Relaxed structures from a DFT study of Ti(cyclo[CCHCHCHCH])(N(CH3)2)3 adsorbed on Si-terminated TiSi(210) (axes b < c < a)

They can include metastable forms and reference structures, such as a clean host or a free molecule. Learned potentials proposed many of the starting structures, and made any amorphous part.

A slab (C11H22N3Si64Ti65), relaxed in rev-vdW-DF2 with the first 72 atoms held:
165
Lattice="13.9654 0 0 -0.3216 13.9617 0 0 0 27.5" pbc="T T F"
Si 6.966 1.031 6
Si 13.211 1.752 6
Si 3.394 4.522 6
Si 9.639 5.242 6
Si -0.178 8.012 6
Si 6.067 8.733 6
Si 10.216 11.503 6
Si 2.496 12.223 6
Ti 4.547 0.161 6.142
Ti 8.825 2.804 6.142
Ti 0.975 3.652 6.142
Ti 5.253 6.295 6.142
Ti 11.369 7.142 6.142
Ti 1.682 9.785 6.142
Ti 7.797 10.633 6.142
Ti 12.075 13.275 6.142
Ti 1.365 0.478 6.636
Ti 5.644 3.121 6.636
Ti 11.759 3.969 6.636
Ti 2.072 6.612 6.636
Ti 8.187 7.459 6.636
Ti 12.466 10.102 6.636
Ti 4.616 10.95 6.636
Ti 8.894 13.593 6.636
Si 10.945 1.531 6.778
Si 3.225 2.251 6.778
Si 7.373 5.021 6.778
Si 13.618 5.742 6.778
Si 3.802 8.511 6.778
Si 10.047 9.232 6.778
Si 0.23 12.002 6.778
Si 6.475 12.723 6.778
Si 1.505 2.589 8.426
Si 7.75 3.309 8.426
Si 11.899 6.079 8.426
Si 4.179 6.8 8.426
Si 8.327 9.57 8.426
Si 0.607 10.29 8.426
Si 4.755 13.06 8.426
Si 11.001 13.781 8.426
Ti 6.936 0.871 8.568
Ti 13.052 1.719 8.568
Ti 3.365 4.362 8.568
Ti 9.48 5.209 8.568
Ti 13.758 7.852 8.568
Ti 5.908 8.7 8.568
Ti 10.186 11.343 8.568
Ti 2.336 12.19 8.568
Ti 3.755 1.188 9.062
Ti 9.87 2.036 9.062
Ti 0.183 4.679 9.062
Ti 6.298 5.526 9.062
Ti 10.577 8.169 9.062
Ti 2.727 9.017 9.062
Ti 7.005 11.66 9.062
Ti 13.12 12.507 9.062
Si 1.336 0.318 9.204
Si 5.484 3.088 9.204
Si 11.73 3.809 9.204
Si 1.913 6.579 9.204
Si 8.158 7.299 9.204
Si 12.306 10.069 9.204
Si 4.586 10.79 9.204
Si 8.735 13.559 9.204
Si 13.582 0.656 10.852
Si 5.862 1.377 10.852
Si 10.01 4.146 10.852
Si 2.29 4.867 10.852
Si 6.438 7.637 10.852
Si 12.683 8.357 10.852
Si 2.866 11.127 10.852
Si 9.112 11.848 10.852
Ti 1.48 2.417 11.036
Ti 7.584 3.271 11.011
Ti 11.877 5.906 11.038
Ti 4.016 6.767 11.034
Ti 8.299 9.401 11.035
Ti 0.433 10.26 11.029
Ti 4.726 12.897 11.047
Ti 10.832 13.748 11.037
Ti 7.974 0.096 11.495
Ti 12.26 2.741 11.509
Ti 4.424 3.598 11.524
Ti 8.698 6.231 11.492
Ti 0.825 7.083 11.488
Ti 5.111 9.718 11.512
Ti 11.223 10.569 11.505
Ti 1.54 13.217 11.493
Si 9.813 1.904 11.602
Si 0.063 4.601 11.624
Si 10.452 8.096 11.618
Si 2.651 8.887 11.612
Si 6.876 11.584 11.625
Si 13.044 12.378 11.619
Si 3.616 1.124 11.684
Si 6.274 5.381 11.703
Ti 13.565 0.509 13.345
Ti 12.545 8.35 13.349
Ti 2.859 10.987 13.347
Ti 5.745 1.356 13.38
Si 8.216 2.178 13.396
Ti 10.012 4.016 13.35
Ti 2.131 4.881 13.388
Si 4.583 5.748 13.421
Ti 6.41 7.544 13.358
Ti 8.98 11.837 13.35
Si 0.389 2.981 13.496
Si 10.774 6.491 13.529
Si 1.035 9.185 13.509
Si 7.197 9.992 13.533
Si 11.428 12.655 13.528
Si 3.631 13.451 13.512
Ti 10.439 0.817 13.745
Ti 12.917 5.204 13.755
Ti 3.266 7.83 13.763
Ti 9.341 8.69 13.757
Ti 13.646 11.269 13.755
Ti 5.787 12.203 13.771
Ti 2.493 1.639 14.016
Si 4.229 3.464 14.127
Ti 6.825 4.244 14.122
Si 8.495 6.249 14.115
Si 0.785 6.924 14.13
Si 1.337 13.108 14.123
Si 12.076 2.712 14.182
Si 4.933 9.706 14.201
Si 11.189 10.38 14.188
Si 7.66 13.889 14.167
H 6.096 1.64 15.666
C 6.313 2.718 15.77
C 5.306 3.779 15.797
N 2.387 1.529 16.215
C 7.56 3.249 16.206
C 6.027 4.968 16.208
H 0.327 2.073 16.335
H 8.488 2.697 16.329
H 5.611 5.968 16.305
H 4.28 0.574 16.483
Ti 3.19 3.393 16.531
H 0.008 4.039 16.53
C 7.365 4.624 16.488
H 0.084 5.818 16.629
H 2.319 6.923 16.565
H 2.559 13.451 16.581
H 0.674 0.381 16.723
N 1.954 4.842 16.738
C 3.244 0.5 16.842
C 1.051 1.415 16.831
H 8.128 5.304 16.86
C 0.529 4.878 17.011
H 3.714 5.957 17.127
C 2.619 6.057 17.191
H 3.231 0.609 17.94
H 1.095 1.655 17.913
H 5.543 1.994 18.001
H 0.328 4.841 18.102
H 2.361 6.288 18.242
N 3.809 3.161 18.362
C 5.02 2.501 18.82
H 2.153 4.181 19.211
H 5.723 3.235 19.264
C 3.106 3.726 19.505
H 4.795 1.75 19.602
H 3.717 4.496 20.018
H 2.887 2.939 20.254

A slab (C11H22N3Si64Ti65), relaxed in rev-vdW-DF2 with the first 72 atoms held:
165
Lattice="13.9654 0 0 -0.3216 13.9617 0 0 0 27.5" pbc="T T F"
Si 6.966 1.031 6
Si 13.211 1.752 6
Si 3.394 4.522 6
Si 9.639 5.242 6
Si -0.178 8.012 6
Si 6.067 8.733 6
Si 10.216 11.503 6
Si 2.496 12.223 6
Ti 4.547 0.161 6.142
Ti 8.825 2.804 6.142
Ti 0.975 3.652 6.142
Ti 5.253 6.295 6.142
Ti 11.369 7.142 6.142
Ti 1.682 9.785 6.142
Ti 7.797 10.633 6.142
Ti 12.075 13.275 6.142
Ti 1.365 0.478 6.636
Ti 5.644 3.121 6.636
Ti 11.759 3.969 6.636
Ti 2.072 6.612 6.636
Ti 8.187 7.459 6.636
Ti 12.466 10.102 6.636
Ti 4.616 10.95 6.636
Ti 8.894 13.593 6.636
Si 10.945 1.531 6.778
Si 3.225 2.251 6.778
Si 7.373 5.021 6.778
Si 13.618 5.742 6.778
Si 3.802 8.511 6.778
Si 10.047 9.232 6.778
Si 0.23 12.002 6.778
Si 6.475 12.723 6.778
Si 1.505 2.589 8.426
Si 7.75 3.309 8.426
Si 11.899 6.079 8.426
Si 4.179 6.8 8.426
Si 8.327 9.57 8.426
Si 0.607 10.29 8.426
Si 4.755 13.06 8.426
Si 11.001 13.781 8.426
Ti 6.936 0.871 8.568
Ti 13.052 1.719 8.568
Ti 3.365 4.362 8.568
Ti 9.48 5.209 8.568
Ti 13.758 7.852 8.568
Ti 5.908 8.7 8.568
Ti 10.186 11.343 8.568
Ti 2.336 12.19 8.568
Ti 3.755 1.188 9.062
Ti 9.87 2.036 9.062
Ti 0.183 4.679 9.062
Ti 6.298 5.526 9.062
Ti 10.577 8.169 9.062
Ti 2.727 9.017 9.062
Ti 7.005 11.66 9.062
Ti 13.12 12.507 9.062
Si 1.336 0.318 9.204
Si 5.484 3.088 9.204
Si 11.73 3.809 9.204
Si 1.913 6.579 9.204
Si 8.158 7.299 9.204
Si 12.306 10.069 9.204
Si 4.586 10.79 9.204
Si 8.735 13.559 9.204
Si 13.582 0.656 10.852
Si 5.862 1.377 10.852
Si 10.01 4.146 10.852
Si 2.29 4.867 10.852
Si 6.438 7.637 10.852
Si 12.683 8.357 10.852
Si 2.866 11.127 10.852
Si 9.112 11.848 10.852
Ti 1.474 2.422 11.027
Ti 7.585 3.265 11.045
Ti 11.874 5.914 11.033
Ti 0.437 10.267 11.047
Ti 4.735 12.89 11.004
Ti 10.841 13.736 11.016
Ti 4.026 6.752 11.062
Ti 8.285 9.41 11.052
Ti 7.968 0.114 11.499
Ti 12.273 2.75 11.483
Ti 4.418 3.596 11.503
Ti 8.7 6.237 11.493
Ti 0.836 7.086 11.508
Ti 5.12 9.733 11.512
Ti 11.222 10.585 11.517
Ti 1.523 13.212 11.48
Si 3.62 1.128 11.581
Si 0.064 4.617 11.613
Si 10.451 8.108 11.621
Si 2.659 8.886 11.623
Si 13.043 12.388 11.638
Si 9.847 1.887 11.665
Si 6.27 5.377 11.716
Si 6.868 11.609 11.708
Ti 13.584 0.563 13.346
Ti 9.993 4.03 13.345
Ti 2.185 4.87 13.35
Ti 9.059 11.746 13.329
Si 3.551 13.431 13.31
Ti 5.681 1.321 13.388
Si 8.176 2.182 13.399
Ti 6.425 7.542 13.364
Ti 12.566 8.353 13.355
Ti 2.842 10.976 13.354
Si 0.408 3.034 13.511
Si 10.775 6.502 13.518
Si 1.043 9.177 13.536
Si 11.443 12.705 13.533
Si 4.656 5.674 13.574
Si 7.208 9.997 13.562
Ti 2.505 1.704 13.71
Ti 12.944 5.247 13.744
Ti 3.296 7.803 13.767
Ti 9.362 8.719 13.768
Ti 13.695 11.299 13.773
Ti 10.459 0.936 14.016
Si 12.125 2.811 14.107
Si 4.337 3.387 14.145
Ti 6.917 4.22 14.105
Si 8.496 6.255 14.125
Ti 5.745 12.281 14.089
Si 7.829 13.845 14.058
Si 0.835 6.906 14.195
Si 4.933 9.674 14.168
Si 11.234 10.402 14.198
Si 1.354 13.208 14.171
H 5.14 1.035 15.422
C 5.595 0.02 15.535
C 6.702 13.721 15.676
Ti 8.205 1.664 16.105
C 4.548 12.867 16.07
N 10.251 1.093 16.215
N 7.402 3.67 16.17
C 6.789 12.384 16.243
H 3.47 12.804 16.197
H 9.466 12.965 16.229
H 9.451 4.269 16.253
H 7.712 11.837 16.427
C 5.495 11.894 16.485
H 12.254 1.636 16.694
H 11.106 2.99 16.724
H 5.417 3.134 16.748
C 8.514 4.393 16.822
H 11.11 13.362 16.752
C 10.056 13.694 16.796
H 8.317 5.48 16.861
H 5.256 10.932 16.933
C 11.223 1.925 16.96
C 6.216 3.828 17.042
H 5.811 4.856 16.971
H 5.849 0.49 17.822
H 8.659 4.045 17.86
H 9.727 13.679 17.851
N 7.786 1.353 18.007
H 11.118 1.78 18.049
H 6.481 3.632 18.096
C 6.605 0.722 18.577
H 9.504 2.348 18.778
C 8.627 1.787 19.112
H 6.546 13.741 19.1
H 6.135 1.387 19.329
H 8.981 0.925 19.715
H 8.06 2.443 19.805

A slab (C11H22N3Si64Ti65), relaxed in rev-vdW-DF2 with the first 72 atoms held:
165
Lattice="13.9654 0 0 -0.3216 13.9617 0 0 0 27.5" pbc="T T F"
Si 6.966 1.031 6
Si 13.211 1.752 6
Si 3.394 4.522 6
Si 9.639 5.242 6
Si -0.178 8.012 6
Si 6.067 8.733 6
Si 10.216 11.503 6
Si 2.496 12.223 6
Ti 4.547 0.161 6.142
Ti 8.825 2.804 6.142
Ti 0.975 3.652 6.142
Ti 5.253 6.295 6.142
Ti 11.369 7.142 6.142
Ti 1.682 9.785 6.142
Ti 7.797 10.633 6.142
Ti 12.075 13.275 6.142
Ti 1.365 0.478 6.636
Ti 5.644 3.121 6.636
Ti 11.759 3.969 6.636
Ti 2.072 6.612 6.636
Ti 8.187 7.459 6.636
Ti 12.466 10.102 6.636
Ti 4.616 10.95 6.636
Ti 8.894 13.593 6.636
Si 10.945 1.531 6.778
Si 3.225 2.251 6.778
Si 7.373 5.021 6.778
Si 13.618 5.742 6.778
Si 3.802 8.511 6.778
Si 10.047 9.232 6.778
Si 0.23 12.002 6.778
Si 6.475 12.723 6.778
Si 1.505 2.589 8.426
Si 7.75 3.309 8.426
Si 11.899 6.079 8.426
Si 4.179 6.8 8.426
Si 8.327 9.57 8.426
Si 0.607 10.29 8.426
Si 4.755 13.06 8.426
Si 11.001 13.781 8.426
Ti 6.936 0.871 8.568
Ti 13.052 1.719 8.568
Ti 3.365 4.362 8.568
Ti 9.48 5.209 8.568
Ti 13.758 7.852 8.568
Ti 5.908 8.7 8.568
Ti 10.186 11.343 8.568
Ti 2.336 12.19 8.568
Ti 3.755 1.188 9.062
Ti 9.87 2.036 9.062
Ti 0.183 4.679 9.062
Ti 6.298 5.526 9.062
Ti 10.577 8.169 9.062
Ti 2.727 9.017 9.062
Ti 7.005 11.66 9.062
Ti 13.12 12.507 9.062
Si 1.336 0.318 9.204
Si 5.484 3.088 9.204
Si 11.73 3.809 9.204
Si 1.913 6.579 9.204
Si 8.158 7.299 9.204
Si 12.306 10.069 9.204
Si 4.586 10.79 9.204
Si 8.735 13.559 9.204
Si 13.582 0.656 10.852
Si 5.862 1.377 10.852
Si 10.01 4.146 10.852
Si 2.29 4.867 10.852
Si 6.438 7.637 10.852
Si 12.683 8.357 10.852
Si 2.866 11.127 10.852
Si 9.112 11.848 10.852
Ti 1.48 2.417 11.036
Ti 7.584 3.271 11.011
Ti 11.877 5.906 11.038
Ti 4.016 6.767 11.034
Ti 8.299 9.401 11.035
Ti 0.433 10.26 11.029
Ti 4.726 12.897 11.047
Ti 10.832 13.747 11.037
Ti 7.975 0.096 11.495
Ti 12.26 2.741 11.509
Ti 4.424 3.598 11.525
Ti 8.698 6.231 11.491
Ti 0.825 7.083 11.489
Ti 5.112 9.718 11.512
Ti 11.223 10.569 11.506
Ti 1.541 13.217 11.493
Si 9.814 1.904 11.602
Si 0.063 4.601 11.624
Si 10.452 8.096 11.618
Si 2.651 8.887 11.613
Si 6.876 11.584 11.625
Si 13.044 12.378 11.619
Si 3.616 1.124 11.684
Si 6.274 5.38 11.703
Ti 13.565 0.509 13.345
Ti 10.012 4.016 13.35
Ti 12.545 8.35 13.349
Ti 2.859 10.988 13.348
Ti 5.745 1.357 13.381
Si 8.217 2.177 13.394
Ti 2.132 4.882 13.386
Si 4.585 5.749 13.422
Ti 6.411 7.544 13.358
Ti 8.98 11.837 13.35
Si 0.389 2.982 13.496
Si 10.774 6.491 13.529
Si 1.035 9.185 13.51
Si 7.198 9.992 13.533
Si 11.429 12.655 13.528
Si 3.632 13.452 13.513
Ti 10.439 0.817 13.745
Ti 12.917 5.204 13.754
Ti 3.266 7.83 13.764
Ti 9.341 8.69 13.757
Ti 13.647 11.269 13.755
Ti 5.787 12.204 13.771
Ti 2.494 1.641 14.018
Si 4.229 3.466 14.128
Ti 6.827 4.242 14.12
Si 8.495 6.248 14.114
Si 0.785 6.923 14.134
Si 1.337 13.109 14.123
Si 12.076 2.712 14.183
Si 4.933 9.707 14.201
Si 11.189 10.38 14.188
Si 7.661 13.888 14.166
H 6.093 1.636 15.662
C 6.314 2.713 15.765
C 5.311 3.777 15.796
N 2.383 1.532 16.216
C 7.564 3.239 16.2
C 6.036 4.963 16.208
H 0.332 2.11 16.336
H 8.49 2.684 16.322
H 5.626 5.965 16.306
H 4.259 0.544 16.479
Ti 3.199 3.39 16.539
C 7.374 4.614 16.485
H 0.018 4.067 16.573
H 2.364 6.921 16.564
H 2.518 13.447 16.587
H 0.649 0.411 16.717
H 0.118 5.845 16.661
C 3.223 0.49 16.843
C 1.044 1.438 16.83
N 1.976 4.847 16.763
H 8.14 5.291 16.857
C 0.554 4.902 17.045
H 3.751 5.945 17.134
C 2.657 6.059 17.199
H 3.216 0.604 17.941
H 1.091 1.672 17.913
H 5.522 1.925 17.978
H 0.362 4.872 18.138
H 2.405 6.305 18.248
N 3.829 3.144 18.364
C 5.033 2.457 18.802
H 5.766 3.176 19.219
H 2.218 4.214 19.238
C 3.165 3.736 19.516
H 4.805 1.722 19.598
H 3.807 4.494 20.009
H 2.942 2.962 20.277
